Relaxed surfaces of TaC5Zr4Tc4W (Pma2)

Miller indices refer to the conventional cell with roughly a = 4.5 Å, b = 4.6 Å, c = 19.0 Å. A slab's termination, or an adsorbate's site, needn't be the most stable one. Unless it was free, the lattice is the bulk crystal's, which may come from another functional.

A (001) slab (10 C, 2 Ta, 8 Tc, 2 W and 8 Zr atoms), relaxed in PBEsol with the first 14 atoms held:
30
Lattice="4.5364 0 0 0 4.5679 0 0 0 31.7415" pbc="T T F"
Tc 3.402 1.14 11.924
Tc 1.134 3.428 11.924
W 1.134 1.173 13.285
W 3.402 3.395 13.285
Tc 3.402 0.994 14.813
Tc 1.134 3.574 14.813
Tc 1.134 1.361 16.35
Tc 3.402 3.207 16.35
Tc 3.402 0.947 17.622
Tc 1.134 3.621 17.622
C 3.402 1.13 19.641
Zr 1.134 1.155 19.643
C 1.134 3.438 19.641
Zr 3.402 3.413 19.643
C 1.134 1.141 7.529
C 3.402 3.427 7.529
Zr 3.402 1.142 7.617
Zr 1.134 3.426 7.617
C 3.402 1.141 9.838
C 1.134 3.427 9.838
Zr 1.134 1.141 9.905
Zr 3.402 3.427 9.905
Zr 3.402 1.141 21.905
Zr 1.134 3.426 21.905
C 1.134 1.14 22.05
C 3.402 3.428 22.05
Ta 1.134 1.138 24.089
Ta 3.402 3.43 24.089
C 3.402 1.138 24.267
C 1.134 3.429 24.267

A (001) slab (10 C, 2 Ta, 8 Tc, 2 W and 8 Zr atoms), relaxed in PBEsol with the first 14 atoms held:
30
Lattice="4.5364 0 0 0 4.5679 0 0 0 31.7441" pbc="T T F"
Zr 1.134 1.141 12.109
C 3.402 1.142 12.081
C 1.134 3.426 12.081
Zr 3.402 3.427 12.109
Tc 3.402 1.14 14.146
Tc 1.134 3.428 14.146
W 1.134 1.173 15.506
W 3.402 3.395 15.506
Tc 3.402 0.994 17.035
Tc 1.134 3.574 17.035
Tc 1.134 1.361 18.571
Tc 3.402 3.207 18.571
Tc 3.402 0.947 19.844
Tc 1.134 3.621 19.844
C 3.402 1.141 7.48
C 1.134 3.427 7.48
Ta 1.134 1.141 7.658
Ta 3.402 3.427 7.658
C 1.134 1.141 9.698
C 3.402 3.427 9.698
Zr 3.402 1.143 9.848
Zr 1.134 3.425 9.848
Zr 1.134 1.156 21.844
Zr 3.402 3.412 21.844
C 3.402 1.13 21.886
C 1.134 3.438 21.886
Zr 3.402 1.141 24.128
Zr 1.134 3.427 24.128
C 1.134 1.143 24.205
C 3.402 3.425 24.205
